Relaxed structures: Sc2Pd3Sn2

Films of Sc2Pd3Sn2 with (11-20) faces were cut to different thicknesses. Each has the bulk's composition, and bare surfaces. The in-plane lattice was held at the bulk's, and all atoms relaxed.

Sc2Pd3Sn2 (R3m), relaxed in PBEsol:
{"group": "R3m", "cell": {"a": 4.536, "c": 22.097}, "sites": [["Pd", "3a", 0, 0, 0.1221], ["Pd", "3a", 0, 0, 0.6196], ["Pd", "3a", 0, 0, 0.8717], ["Sc", "3a", 0, 0, 0.4907], ["Sc", "3a", 0, 0, 0.9997], ["Sn", "3a", 0, 0, 0.2491], ["Sn", "3a", 0, 0, 0.7436]]}

The (11-20) surface of Sc2Pd3Sn2 (R3m), 4.5 Å film, relaxed in r2SCAN:
14
Lattice="7.8876 0.0062 0 -2.65 7.4528 0 0 0 15.2682" pbc="T T F"
Sn 1.216 1.808 6.439
Sn 3.833 5.611 6.399
Sc 1.159 7.411 6.54
Pd 6.423 0.98 6.618
Pd 3.83 2.814 6.579
Pd 1.307 4.53 6.651
Sc 6.538 3.678 6.757
Sc 5.213 7.404 8.512
Pd 2.632 0.803 8.618
Sc 2.484 3.684 8.729
Pd 5.098 4.706 8.65
Pd 2.505 6.541 8.689
Sn -0.109 5.534 8.829
Sn 5.158 1.885 8.869

The (11-20) surface of Sc2Pd3Sn2 (R3m), 4.5 Å film, relaxed in PBEsol:
14
Lattice="7.8172 0 0 -2.6322 7.4027 0 0 0 15.2682" pbc="T T F"
Sn 3.82 5.567 6.393
Sn 1.186 1.803 6.457
Sc 1.139 7.35 6.516
Pd 6.352 0.961 6.608
Pd 3.791 2.783 6.613
Pd 1.31 4.502 6.666
Sc 6.47 3.657 6.75
Sc 5.154 7.359 8.518
Pd 2.626 0.801 8.602
Pd 5.036 4.663 8.66
Pd 2.475 6.485 8.655
Sc 2.455 3.649 8.752
Sn -0.13 5.505 8.811
Sn 5.136 1.866 8.875

The (11-20) surface of Sc2Pd3Sn2 (R3m), 6.8 Å film, relaxed in r2SCAN:
21
Lattice="7.8876 0.0062 0 -2.65 7.4528 0 0 0 17.5365" pbc="T T F"
Sn 3.851 5.569 6.323
Sn 1.162 1.872 6.511
Sc 1.23 7.42 6.491
Pd 6.508 0.897 6.604
Pd 3.746 2.78 6.56
Sc 6.477 3.692 6.583
Pd 1.271 4.607 6.646
Pd 2.622 0.861 8.768
Sn 5.225 1.868 8.768
Sc 2.484 3.689 8.768
Pd 5.164 4.622 8.768
Sn -0.152 5.567 8.768
Pd 2.546 6.523 8.768
Sc 5.21 7.417 8.768
Pd 6.508 0.897 10.933
Pd 1.271 4.607 10.89
Sn 1.162 1.872 11.025
Pd 3.746 2.78 10.977
Sc 6.477 3.692 10.954
Sc 1.23 7.42 11.045
Sn 3.851 5.569 11.213

The (11-20) surface of Sc2Pd3Sn2 (R3m), 6.8 Å film, relaxed in PBEsol:
21
Lattice="7.8172 0 0 -2.6322 7.4027 0 0 0 17.5365" pbc="T T F"
Sn 3.825 5.536 6.353
Sn 1.14 1.854 6.548
Sc 1.201 7.362 6.489
Pd 6.429 0.885 6.606
Pd 3.72 2.758 6.575
Sc 6.422 3.664 6.584
Pd 1.267 4.573 6.65
Pd 2.617 0.848 8.768
Sn 5.193 1.86 8.768
Sc 2.455 3.655 8.768
Pd 5.097 4.59 8.768
Sn -0.156 5.516 8.768
Pd 2.511 6.479 8.768
Sc 5.159 7.362 8.768
Pd 6.429 0.885 10.93
Pd 1.267 4.573 10.886
Sn 1.14 1.854 10.988
Pd 3.72 2.758 10.962
Sc 6.422 3.664 10.953
Sc 1.201 7.362 11.047
Sn 3.825 5.536 11.183

The (11-20) surface of Sc2Pd3Sn2 (R3m), 9.1 Å film, relaxed in r2SCAN:
28
Lattice="7.8876 0.0062 0 -2.65 7.4528 0 0 0 19.8047" pbc="T T F"
Sn 3.822 5.596 6.348
Sn 1.187 1.839 6.432
Sc 1.193 7.423 6.485
Pd 6.504 0.908 6.603
Pd 3.771 2.799 6.621
Sc 6.512 3.656 6.601
Pd 1.285 4.565 6.641
Pd 2.577 0.892 8.714
Pd 5.134 4.654 8.689
Sn -0.146 5.561 8.726
Pd 2.561 6.509 8.722
Sc 7.882 0.013 8.753
Sn 5.227 1.861 8.776
Sc 2.426 3.663 8.812
Sn 3.902 5.587 11.029
Sc 1.101 7.389 10.993
Pd 6.459 0.928 11.116
Sn 1.179 1.834 11.079
Pd 3.886 2.782 11.083
Sc 6.557 3.739 11.052
Pd 1.252 4.618 11.091
Pd 2.61 0.838 13.164
Pd 5.179 4.634 13.202
Pd 2.446 6.525 13.184
Sc 5.187 7.382 13.203
Sc 2.518 3.696 13.319
Sn -0.138 5.565 13.373
Sn 5.147 1.87 13.457

The (11-20) surface of Sc2Pd3Sn2 (R3m), 9.1 Å film, relaxed in PBEsol:
28
Lattice="7.8172 0 0 -2.6322 7.4027 0 0 0 19.8047" pbc="T T F"
Sn 3.806 5.554 6.36
Sn 1.152 1.835 6.486
Sc 1.172 7.363 6.482
Pd 6.42 0.897 6.616
Pd 3.736 2.769 6.645
Sc 6.446 3.637 6.599
Pd 1.287 4.539 6.661
Pd 2.572 0.879 8.711
Pd 5.075 4.613 8.695
Sn -0.152 5.509 8.742
Pd 2.524 6.463 8.708
Sc 7.812 0.003 8.758
Sn 5.194 1.854 8.797
Sc 2.406 3.632 8.829
Sc 6.496 3.705 11.047
Sn 3.878 5.555 11.008
Sc 1.09 7.333 10.976
Pd 6.391 0.912 11.11
Sn 1.165 1.808 11.062
Pd 3.84 2.762 11.097
Pd 1.256 4.58 11.093
Pd 2.603 0.838 13.144
Pd 5.104 4.598 13.189
Pd 2.419 6.47 13.16
Sc 5.13 7.338 13.205
Sc 2.488 3.662 13.323
Sn -0.164 5.536 13.319
Sn 5.122 1.853 13.445

The (11-20) surface of Sc2Pd3Sn2 (R3m), 11.3 Å film, relaxed in r2SCAN:
35
Lattice="7.8876 0.0062 0 -2.65 7.4528 0 0 0 22.073" pbc="T T F"
Sn 3.831 5.585 6.357
Sn 1.174 1.863 6.452
Sc 1.212 7.415 6.469
Pd 6.508 0.904 6.586
Pd 3.757 2.798 6.625
Sc 6.498 3.676 6.566
Pd 1.302 4.572 6.63
Pd 2.576 0.88 8.699
Pd 5.151 4.618 8.716
Sn -0.152 5.561 8.7
Sc 5.229 7.43 8.729
Sn 5.234 1.853 8.75
Sc 2.427 3.674 8.831
Pd 2.54 6.523 8.763
Pd 6.474 0.875 11.036
Sn 1.187 1.816 11.036
Pd 3.927 2.796 11.036
Sc 6.551 3.75 11.036
Pd 1.169 4.68 11.036
Sn 3.901 5.579 11.036
Sc 1.09 7.409 11.036
Sc 2.427 3.674 13.242
Sn 5.234 1.853 13.323
Pd 2.54 6.523 13.31
Sc 5.229 7.43 13.344
Pd 2.576 0.88 13.374
Pd 5.151 4.618 13.357
Sn -0.152 5.561 13.373
Pd 3.757 2.798 15.448
Pd 1.302 4.572 15.443
Pd 6.508 0.904 15.487
Sc 6.498 3.676 15.507
Sn 1.174 1.863 15.621
Sc 1.212 7.415 15.604
Sn 3.831 5.585 15.716

The (11-20) surface of Sc2Pd3Sn2 (R3m), 11.3 Å film, relaxed in PBEsol:
35
Lattice="7.8172 0 0 -2.6322 7.4027 0 0 0 22.073" pbc="T T F"
Sn 3.809 5.55 6.382
Sn 1.149 1.853 6.506
Sc 1.189 7.359 6.484
Pd 6.429 0.894 6.604
Sc 6.439 3.652 6.58
Pd 3.728 2.775 6.652
Pd 1.296 4.549 6.655
Pd 2.575 0.872 8.717
Pd 5.082 4.584 8.726
Sn -0.162 5.514 8.722
Sc 5.178 7.375 8.741
Sn 5.203 1.844 8.774
Sc 2.399 3.641 8.841
Pd 2.51 6.472 8.768
Pd 6.408 0.859 11.036
Sn 1.171 1.792 11.036
Pd 3.866 2.763 11.036
Sc 6.488 3.716 11.036
Pd 1.175 4.64 11.036
Sn 3.872 5.538 11.036
Sc 1.076 7.347 11.036
Sc 2.399 3.641 13.232
Sn 5.203 1.844 13.299
Pd 5.082 4.584 13.347
Pd 2.51 6.472 13.305
Sc 5.178 7.375 13.332
Pd 2.575 0.872 13.356
Sn -0.162 5.514 13.351
Pd 3.728 2.775 15.421
Pd 1.296 4.549 15.418
Pd 6.429 0.894 15.469
Sc 6.439 3.652 15.493
Sn 1.149 1.853 15.567
Sc 1.189 7.359 15.589
Sn 3.809 5.55 15.691
